Relaxed structures from a DFT study of the asymmetric 104° grain boundary (2 -3 5)/(-1 0 -1) in MnP-type NiSi

They can include metastable forms and reference structures, such as a clean host or a free molecule. Learned potentials proposed many of the starting structures, and made any amorphous part.

A form of the boundary (170 Ni and 170 Si atoms), relaxed in r2SCAN:
340
Lattice="8.2657 0 -0.0058 -1.4951 15.2944 0.0015 3.27 -4.3734 32.1871" pbc="T T T"
Si -0.029 1.309 0.061
Ni 2.7 11.54 0.087
Ni 6.871 11.606 0.124
Si -0.437 9.498 0.172
Ni 4.741 13.212 0.399
Ni 0.658 13.259 0.425
Si 5.333 0.034 0.544
Si 5.064 8.171 0.685
Si 4.813 10.823 0.651
Si 6.14 3.725 1.09
Ni 0.994 5.767 1.059
Ni 5.185 5.827 1.078
Si 2.026 9.498 1.18
Ni 3.003 7.421 1.311
Ni 7.187 7.485 1.321
Si 3.27 2.426 1.615
Si 3.122 5.063 1.643
Si 2.717 13.217 1.596
Ni 3.307 0.039 1.749
Ni 7.4 -0.007 1.729
Ni 1.2 1.639 2.11
Ni 5.391 1.691 2.118
Si 0.291 3.755 2.144
Si -0.131 11.901 2.105
Si -0.245 14.547 2.214
Ni 0.006 9.539 2.431
Ni 4.088 9.479 2.38
Si 0.974 7.449 2.564
Ni 6.073 11.149 2.627
Ni 2.005 11.205 2.647
Si 5.106 13.254 2.673
Si 6.209 8.798 3.032
Si 6.465 6.153 3.078
Si 7.45 1.655 3.352
Ni 2.344 3.723 3.36
Ni 6.547 3.782 3.355
Ni 4.396 5.395 3.628
Si 3.444 7.502 3.597
Ni 0.31 5.422 3.677
Si 4.491 0.405 3.788
Si 4.029 11.169 3.834
Ni 7.158 13.195 3.842
Si 4.494 3.048 3.869
Ni 3.075 13.312 3.855
Ni 6.606 -0.362 4.215
Ni 2.441 -0.423 4.287
Si 1.025 12.495 4.343
Si 1.557 1.713 4.399
Si 1.318 9.849 4.398
Ni 1.415 7.519 4.827
Ni 5.51 7.459 4.792
Si 2.387 5.43 4.872
Si 6.49 11.157 4.882
Ni 7.522 9.087 5.021
Ni 3.402 9.142 5.142
Si 8.632 -0.478 5.368
Si 7.776 4.091 5.408
Si 7.62 6.732 5.402
Ni 3.634 1.761 5.504
Ni 7.808 1.652 5.746
Ni 5.723 3.328 5.892
Ni 1.629 3.426 5.909
Si 4.802 5.46 5.926
Si 4.267 13.569 5.879
Ni 0.265 11.183 6.033
Ni 4.466 11.224 6.021
Si 5.67 0.905 6.073
Si 5.603 9.139 6.327
Ni 2.119 12.905 6.348
Ni 6.375 12.797 6.463
Si 2.637 -0.3 6.635
Si 2.375 10.673 6.627
Si 2.745 7.703 6.885
Ni 6.866 5.378 7.137
Si 3.859 3.463 7.217
Ni 2.751 5.448 7.151
Ni 0.669 7.003 7.31
Si -0.118 9.203 7.31
Ni 4.995 7.145 7.422
Ni 4.741 -0.605 7.573
Ni 8.74 -0.337 7.592
Si 1.343 1.976 7.584
Si 0.105 12.815 7.628
Si 0.694 4.612 7.784
Ni 3.847 9.446 7.809
Ni 3.463 1.399 7.926
Si 5.452 11.299 8.03
Si 7.375 1.5 8.106
Si 5.23 13.779 8.276
Ni 6.274 9.264 8.607
Si 6.572 3.741 8.725
Si 7.152 7 8.75
Si 1.602 10.314 8.892
Si 2.648 12.977 8.926
Si 5.364 0.88 9.112
Si 3.542 5.12 9.268
Si 4.74 7.914 9.546
Ni 0.333 8.486 9.489
Ni 8.656 2.988 9.56
Ni 4.548 3.087 9.636
Ni 1.516 5.922 9.574
Si 1.291 -0.951 9.67
Ni 5.654 5.673 9.68
Si 2.495 2.021 9.822
Ni 0.599 12.223 9.787
Ni 3.412 -0.192 9.901
Ni 7.473 -0.094 9.872
Ni 4.628 12.222 9.898
Si 6.946 11.028 9.955
Ni 2.912 8.979 10.082
Ni 5.231 9.86 11.011
Ni 6.637 3.773 11.118
Ni 2.562 3.902 11.096
Ni 3.687 6.684 11.106
Ni 7.779 6.716 11.075
Ni 1.298 0.76 11.247
Ni 1.031 10.085 11.23
Ni 6.738 13.049 11.191
Ni 5.412 0.846 11.32
Si 8.727 4.677 11.256
Si 1.61 7.629 11.26
Si 3.225 10.886 11.332
Ni 2.547 13.053 11.271
Si 6.152 -1.321 11.429
Si 7.531 1.702 11.39
Si 7.279 8.97 11.628
Si 4.575 2.953 11.94
Si 5.791 5.899 11.921
Si 3.335 -0.112 12.098
Si 0.44 12.143 12.082
Si 4.738 8.217 12.54
Si 6.157 11.321 12.608
Si 2.223 2.215 12.745
Si 9.127 -0.875 12.781
Si 3.467 5.174 12.769
Si 8.794 6.419 13.228
Si 7.562 3.425 13.297
Si 1.972 9.522 13.271
Si 6.324 0.392 13.414
Ni 2.655 7.326 13.394
Ni 6.775 7.412 13.403
Ni 4.127 10.376 13.429
Si 3.439 12.583 13.367
Ni 7.049 -1.8 13.523
Ni 8.434 1.307 13.545
Ni 1.406 4.293 13.469
Ni 8.138 10.366 13.468
Ni 2.883 -1.762 13.624
Ni 4.246 1.344 13.595
Ni 5.502 4.297 13.555
Ni 0.675 8.21 14.816
Ni 4.768 8.251 14.842
Ni 4.998 -0.871 14.939
Ni 7.648 5.177 14.897
Ni 2.079 11.301 14.874
Ni 6.16 11.32 14.897
Ni 9.074 -0.868 15.016
Ni 2.184 2.206 15.022
Ni 6.372 2.188 14.962
Ni 3.468 5.206 15
Si 6.886 9.143 15.033
Si 5.592 6.114 15.051
Si 8.278 12.212 15.052
Si 2.939 0.037 15.169
Si 4.308 3.072 15.211
Si 2.706 7.351 15.655
Si 4.088 10.392 15.688
Si 7 -1.81 15.775
Si 8.394 1.288 15.81
Si 1.415 4.32 15.751
Si 8.626 6.601 16.432
Si 1.646 9.633 16.372
Si 3.041 12.731 16.408
Si 5.953 0.529 16.494
Si 7.335 3.57 16.527
Si 5.732 7.849 16.972
Si 7.102 10.884 17.014
Si 1.762 -1.291 17.13
Si 3.154 1.778 17.15
Si 4.448 4.807 17.132
Ni 6.573 5.715 17.183
Ni 3.669 8.733 17.221
Ni 7.857 8.715 17.161
Ni 0.966 11.789 17.167
Ni 5.042 11.792 17.244
Ni 3.88 -0.399 17.286
Ni 7.962 -0.38 17.309
Ni 5.273 2.67 17.341
Ni 2.393 5.744 17.285
Ni 9.365 2.711 17.367
Ni 4.538 6.623 18.627
Ni 1.606 9.614 18.638
Ni 5.794 9.577 18.588
Ni 7.158 12.683 18.559
Ni 1.903 0.555 18.714
Ni 8.634 6.628 18.713
Ni 2.992 12.721 18.66
Si 6.602 -1.662 18.815
Ni 5.914 0.545 18.754
Ni 3.266 3.509 18.78
Ni 7.386 3.595 18.789
Si 3.717 10.529 18.769
Si 8.069 1.399 18.912
Si 2.478 7.496 18.886
Si 1.247 4.502 18.954
Si 6.573 5.747 19.414
Si 7.818 8.706 19.438
Si 0.913 11.796 19.402
Si 3.884 -0.4 19.575
Si 5.303 2.704 19.643
Si 9.6 -1.222 20.101
Si 6.706 11.033 20.085
Si 5.465 7.968 20.242
Si 4.25 5.021 20.261
Si 2.762 1.951 20.555
Si 2.51 9.219 20.793
Si 3.889 12.242 20.754
Ni 7.494 -2.132 20.911
Si 6.816 0.035 20.851
Si 8.43 3.292 20.922
Si 1.314 6.244 20.927
Ni 4.628 10.075 20.863
Ni 8.742 10.161 20.936
Ni 3.303 -2.128 20.991
Ni 9.009 0.836 20.952
Ni 2.262 4.205 21.107
Ni 6.354 4.237 21.076
Ni 7.479 7.019 21.086
Ni 3.403 7.148 21.064
Ni 4.81 1.061 21.171
Ni 7.129 1.942 22.101
Si 3.094 -0.107 22.228
Ni 5.413 -1.301 22.285
Ni 2.568 11.015 22.311
Ni 6.629 11.113 22.282
Ni 9.441 -1.302 22.396
Si 7.546 8.9 22.361
Ni 4.386 5.248 22.503
Ni 5.493 7.834 22.546
Si 8.75 11.872 22.513
Si 5.301 3.007 22.636
Ni 8.524 4.999 22.609
Ni 1.384 7.933 22.623
Ni 9.707 2.435 22.694
Si 6.498 5.801 22.915
Si 4.677 10.041 23.071
Si 7.392 -2.056 23.256
Si 8.439 0.607 23.291
Si 2.889 3.921 23.433
Si 3.469 7.18 23.458
Ni 3.767 1.657 23.576
Si 4.811 -2.858 23.907
Si 2.665 9.421 24.076
Si 4.588 -0.378 24.152
Ni 6.577 9.522 24.257
Ni 6.194 1.474 24.373
Si 9.346 6.308 24.399
Si 9.935 -1.894 24.555
Si 8.697 8.945 24.599
Ni 1.3 11.258 24.59
Ni 5.299 11.526 24.61
Ni 5.045 3.776 24.761
Si 10.158 1.718 24.872
Ni 9.371 3.918 24.873
Ni 3.174 5.543 25.046
Ni 7.289 5.473 25.031
Si 6.181 7.458 24.966
Si 7.296 3.218 25.298
Si 7.404 11.221 25.548
Si 7.666 0.248 25.556
Ni 3.665 -1.876 25.72
Ni 7.921 -1.984 25.835
Si 4.438 1.782 25.856
Ni 9.775 -0.262 26.149
Si 4.371 10.016 26.109
Ni 5.574 -0.303 26.161
Si 5.773 -2.649 26.304
Si 5.239 5.461 26.256
Ni 8.412 7.495 26.274
Ni 4.317 7.593 26.29
Ni 2.232 9.269 26.437
Ni 6.407 9.16 26.679
Si 2.421 4.189 26.781
Si 2.265 6.83 26.775
Si 1.408 11.399 26.815
Ni 6.638 1.779 27.041
Ni 2.518 1.834 27.162
Si 3.551 -0.236 27.301
Si 7.653 5.491 27.31
Ni 8.625 3.402 27.356
Ni 4.53 3.462 27.391
Si 9.016 -1.574 27.84
Si 8.723 1.072 27.785
Si 8.484 9.208 27.783
Ni 7.599 11.344 27.895
Ni 3.435 11.283 27.967
Ni 6.966 -2.391 28.328
Ni 2.883 -2.274 28.341
Si 6.011 -0.248 28.349
Si 5.547 7.873 28.313
Si 5.549 10.516 28.394
Ni 9.731 5.499 28.506
Si 6.596 3.419 28.586
Ni 5.645 5.526 28.555
Ni 3.493 7.139 28.827
Ni 7.697 7.198 28.823
Si 2.591 9.266 28.831
Si 3.575 4.768 29.105
Si 3.832 2.123 29.151
Si 4.935 -2.333 29.51
Ni 8.036 -0.284 29.536
Ni 3.968 -0.228 29.556
Si 9.067 3.472 29.619
Ni 5.953 1.442 29.803
Ni 10.034 1.382 29.752
Si 10.285 -3.626 29.969
Si 9.75 7.165 30.039
Si 10.172 -0.98 30.077
Ni 4.65 9.23 30.065
Ni 8.84 9.282 30.072
Ni 6.733 10.882 30.433
Si 6.918 5.858 30.54
Ni 2.64 10.928 30.454
Si 7.324 -2.296 30.587
Si 6.771 8.495 30.568
Ni 2.854 3.436 30.862
Ni 7.038 3.5 30.871
Si 8.015 1.423 31.003
Ni 4.855 5.094 31.105
Ni 9.047 5.154 31.124
Si 3.901 7.196 31.093
Si 5.228 0.098 31.532
Si 4.977 2.75 31.498
Si 4.708 10.887 31.639
Ni 5.3 -2.291 31.784
Ni 9.382 -2.338 31.758
Si 10.478 1.423 32.01
Ni 3.169 -0.685 32.059
Ni 7.341 -0.619 32.096
Si 10.07 9.612 32.121

A form of the boundary (162 Ni and 162 Si atoms), relaxed in r2SCAN:
324
Lattice="8.2657 0 0.0071 -1.4951 15.2944 -0.0023 -1.421 7.3916 30.662" pbc="T T T"
Si 2.771 13.969 0.023
Si 3.8 9.486 0.288
Ni 6.939 11.551 0.332
Ni 2.858 11.596 0.369
Si -0.262 15.294 0.502
Ni 0.704 13.204 0.604
Ni 4.874 13.259 0.648
Si 0.902 8.217 0.802
Si 1.89 3.719 0.851
Ni 0.952 5.833 0.907
Ni 5.044 5.772 0.882
Si 0.802 10.837 0.887
Ni 7.112 7.429 1.252
Ni 3.022 7.484 1.275
Si 7.337 2.389 1.386
Si 7.154 5.037 1.403
Si 6.21 9.548 1.372
Ni 1.788 15.263 1.728
Ni 5.966 15.328 1.742
Si -1.326 13.239 1.83
Ni 5.271 1.629 1.945
Ni 1.211 1.71 1.941
Si 4.309 3.724 1.896
Si 4.105 11.926 2.377
Si 3.905 14.568 2.357
Si 5.1 7.434 2.453
Ni 0.003 9.511 2.585
Ni 4.179 9.552 2.573
Si 2.191 6.163 2.941
Ni 2.047 11.151 2.928
Ni 6.222 11.21 2.929
Si 1.113 13.261 2.881
Ni 6.361 3.689 3.085
Ni 2.288 3.777 3.106
Si 2.139 8.798 3.117
Si 3.231 1.661 3.202
Ni 0.139 5.377 3.383
Ni 4.314 5.414 3.403
Si -0.751 7.507 3.551
Si 0.239 3.009 3.66
Si -1.002 15.646 3.679
Si 0.025 11.185 4.145
Ni 3.158 13.217 4.121
Ni -0.931 13.288 4.101
Si 5.702 1.646 4.198
Ni 5.191 14.861 4.319
Ni 1.085 14.933 4.415
Si 6.369 5.379 4.551
Si 5.382 9.887 4.61
Ni 1.316 7.459 4.737
Ni 5.503 7.504 4.718
Si 5.283 12.518 4.701
Si 3.514 4.044 5.094
Si 3.424 6.712 5.168
Ni -0.746 9.148 5.17
Ni 3.364 9.074 5.233
Ni 7.786 1.65 5.335
Si 2.391 11.204 5.259
Ni 3.675 1.695 5.438
Ni 5.667 3.358 5.65
Si 3.181 14.897 5.63
Ni 1.457 3.285 5.698
Si 0.448 5.352 5.663
Si 0.383 13.495 6.027
Si 0.109 16.285 6.085
Ni 0.339 11.179 6.444
Ni 4.435 11.173 6.383
Si 1.385 9.109 6.486
Si 5.744 15.077 6.573
Ni 2.501 5.328 6.749
Ni 6.51 12.773 6.694
Ni 6.668 5.437 6.776
Si 7.661 3.258 6.921
Si 6.814 7.743 6.872
Si 6.451 10.269 6.879
Ni 2.5 12.88 6.866
Ni 0.716 7.037 7.139
Ni 4.681 7.026 7.064
Si 4.595 4.597 7.347
Si 4.978 2.085 7.352
Si 4.051 9.227 7.773
Ni 3.76 15.154 7.796
Si 4.557 12.893 7.985
Ni 1.487 16.555 8.041
Si 1.886 3.509 8.112
Ni 0.232 13.062 8.253
Si -0.292 15.288 8.264
Si 2.904 6.825 8.369
Si 1.242 10.972 8.616
Ni 6.156 8.899 8.84
Si -1.169 11.407 8.814
Ni 5.996 14.432 8.755
Si 7.199 4.965 8.927
Ni 2.029 8.866 8.886
Ni 3.415 11.228 8.857
Si 2.025 14.291 8.851
Si -0.046 7.833 9.033
Ni -0.127 2.971 9.109
Ni 3.938 3.184 9.07
Si 5.039 16.698 9.115
Ni 1.076 5.633 9.157
Ni 5.109 5.713 9.214
Ni 3.068 15.968 10.193
Ni 0.092 9.704 10.339
Ni 5.574 12.517 10.28
Ni 1.504 12.636 10.331
Ni -1.192 15.957 10.345
Si 0.946 16.863 10.336
Ni 4.181 9.474 10.431
Si -0.62 13.655 10.412
Ni 1.787 3.712 10.545
Ni 5.976 3.667 10.494
Ni 7.186 6.591 10.57
Ni 3.009 6.77 10.596
Si 5.162 7.494 10.661
Si 6.207 10.373 10.727
Si 3.864 4.636 10.773
Si 5.008 14.842 10.937
Si 3.495 11.718 11.077
Si 2.106 8.827 11.218
Si -0.309 2.745 11.339
Si 0.982 5.785 11.366
Si 2.526 14.181 11.654
Si 3.933 17.258 11.851
Si -0.166 8.05 12.047
Si 1.085 11.067 11.951
Si 6.839 4.974 12.096
Si 6.532 12.296 12.443
Si -0.276 15.422 12.387
Ni 1.847 16.285 12.546
Si 2.655 3.198 12.596
Si 5.153 9.228 12.65
Ni 0.378 13.24 12.555
Ni 4.482 13.244 12.591
Si 3.947 6.291 12.707
Ni -0.967 10.137 12.746
Ni 5.898 16.253 12.677
Ni 4.755 4.114 12.821
Ni 3.118 10.173 12.798
Ni 0.603 4.131 12.898
Ni 6.063 7.141 12.859
Ni 1.877 7.226 12.897
Ni -1.597 14.096 13.986
Ni 2.495 14.145 13.997
Ni -0.218 17.179 14.026
Ni 3.866 17.201 14.101
Ni 2.673 5.033 14.227
Ni 1.141 11.078 14.218
Ni 5.312 11.052 14.157
Si 4.608 15.019 14.209
Ni 6.739 5.017 14.309
Ni 3.997 8.047 14.284
Ni -0.185 8.07 14.316
Si 3.262 11.992 14.267
Si 5.976 18.098 14.273
Si 0.602 5.918 14.452
Si 1.942 8.948 14.505
Si 0.426 13.229 14.83
Si 1.795 16.282 14.818
Si -0.922 10.184 15.023
Si 4.678 4.091 15.058
Si 6.032 7.159 15.121
Si -0.682 15.527 15.546
Si 6.271 12.501 15.644
Si 0.672 18.595 15.609
Si 3.554 6.404 15.849
Si 4.924 9.457 15.837
Si 3.407 13.738 16.162
Si 4.748 16.768 16.215
Si -0.627 4.588 16.394
Si 2.087 10.694 16.399
Ni 4.208 11.608 16.449
Ni 1.353 14.639 16.383
Ni 5.534 14.616 16.351
Ni -1.389 17.669 16.358
Ni 2.677 17.653 16.44
Si 0.742 7.667 16.458
Ni 0.038 11.634 16.51
Ni 1.483 5.485 16.566
Ni 5.568 5.507 16.641
Ni 2.855 8.541 16.67
Ni 6.946 8.59 16.681
Ni -0.713 15.545 17.808
Ni 3.473 15.46 17.77
Ni 0.595 18.572 17.846
Ni 4.747 18.555 17.769
Ni 2.232 12.513 17.869
Ni 6.317 12.549 17.921
Ni -0.548 6.433 17.99
Si 0.197 13.458 18.017
Si 1.402 16.395 17.96
Ni 3.503 6.401 18.121
Ni 0.868 9.442 18.076
Ni 4.971 9.446 18.112
Si 2.695 19.488 18.071
Si -1.182 10.39 18.224
Si 5.626 7.264 18.28
Si 5.516 14.636 18.62
Si -1.489 17.712 18.571
Si 4.264 11.619 18.716
Si 1.417 5.428 18.816
Si 2.824 8.505 19.013
Si 4.367 16.901 19.301
Si 5.659 19.941 19.328
Si 3.244 13.859 19.449
Si 1.854 10.968 19.59
Si 0.342 7.844 19.729
Si -0.857 12.313 19.94
Si 1.486 18.05 19.894
Si 0.188 15.192 20.006
Ni 2.34 15.915 20.071
Ni -1.836 16.095 20.097
Ni 3.562 18.974 20.122
Ni 1.169 13.212 20.236
Ni -0.626 19.019 20.173
Si 4.404 5.823 20.33
Ni 6.542 6.728 20.322
Si 5.97 9.031 20.255
Ni 3.846 10.05 20.336
Ni 5.258 12.982 20.328
Ni -0.225 10.169 20.387
Ni 2.281 6.718 20.473
Ni 0.24 16.973 21.453
Ni 4.274 17.053 21.51
Si 0.311 5.988 21.552
Si 5.395 14.853 21.634
Ni 1.411 19.502 21.597
Ni 5.477 19.715 21.558
Si -1.849 17.721 21.74
Si 3.325 8.395 21.816
Ni 1.935 11.458 21.81
Ni -0.806 13.787 21.827
Ni 3.321 13.82 21.781
Ni -0.647 8.254 21.912
Si 6.518 11.279 21.853
Si 4.108 11.714 22.051
Si 2.446 15.861 22.298
Si 5.641 7.398 22.403
Ni 5.118 9.624 22.414
Ni 3.863 6.131 22.626
Si 3.463 19.177 22.555
Si 0.793 9.793 22.682
Ni 1.589 7.532 22.871
Si 1.299 13.459 22.893
Si 0.755 18.089 23.32
Si 0.372 20.601 23.315
Ni 4.634 15.649 23.528
Ni 0.669 15.66 23.603
Si -2.312 19.428 23.746
Ni 2.85 9.806 23.801
Si -1.102 12.417 23.788
Si -1.465 14.943 23.795
Ni -1.318 17.249 23.89
Ni 2.849 17.358 23.918
Ni -1.16 9.913 23.973
Si -0.394 7.609 24.094
Ni 5.01 11.507 24.223
Si 3.965 13.577 24.18
Ni 0.914 11.513 24.284
Si 5.241 6.401 24.582
Si 4.967 9.191 24.64
Si 2.169 7.789 25.037
Si 4.902 17.334 25.004
Ni -0.318 19.328 25.017
Ni 3.893 19.401 24.969
Ni 1.675 20.991 25.229
Ni -2.436 21.036 25.332
Si 2.958 11.482 25.407
Ni 1.985 13.612 25.434
Ni 6.096 13.538 25.497
Si 1.926 15.974 25.499
Si 1.835 18.642 25.573
Ni -0.153 15.182 25.949
Ni 4.033 15.227 25.93
Si 0.067 10.168 25.966
Si -0.033 12.799 26.057
Si -1.019 17.307 26.116
Ni 0.159 7.825 26.348
Ni 4.265 7.753 26.252
Ni 2.192 9.469 26.546
Si 5.325 11.501 26.522
Si -0.352 21.04 26.469
Ni 6.28 9.398 26.566
Si 6.351 7.04 26.987
Si 5.111 19.677 27.007
Si 6.101 15.179 27.116
Ni 1.036 17.272 27.264
Ni 5.21 17.309 27.283
Si 2.118 21.025 27.464
Si 3.211 13.888 27.55
Ni 3.062 18.909 27.561
Ni -1.012 18.997 27.582
Ni -0.872 11.476 27.738
Ni 3.302 11.535 27.738
Si 3.159 16.523 27.726
Si 4.236 9.425 27.785
Ni 1.17 13.134 28.094
Ni 5.347 13.175 28.082
Si 0.25 15.252 28.213
Si 1.445 8.118 28.31
Si 1.244 10.76 28.29
Ni 4.138 20.976 28.726
Ni 0.079 21.056 28.722
Si 6.676 9.447 28.837
Si 1.041 18.962 28.771
Ni -0.617 7.357 28.925
Ni 3.562 7.423 28.939
Si -0.86 13.138 29.295
Si -1.805 17.649 29.264
Si -1.987 20.297 29.281
Ni 2.328 15.202 29.392
Ni -1.763 15.257 29.415
Si 4.548 11.849 29.779
Ni 0.305 16.914 29.785
Ni 4.398 16.853 29.76
Si 3.459 18.967 29.816
Si 4.447 14.469 29.865
Ni 0.476 9.427 30.019
Ni 4.646 9.482 30.063
Si 5.612 7.392 30.165
Ni -1.589 11.135 30.334
Ni 2.491 11.09 30.298
Si 1.55 13.2 30.379
Si 2.579 8.717 30.644
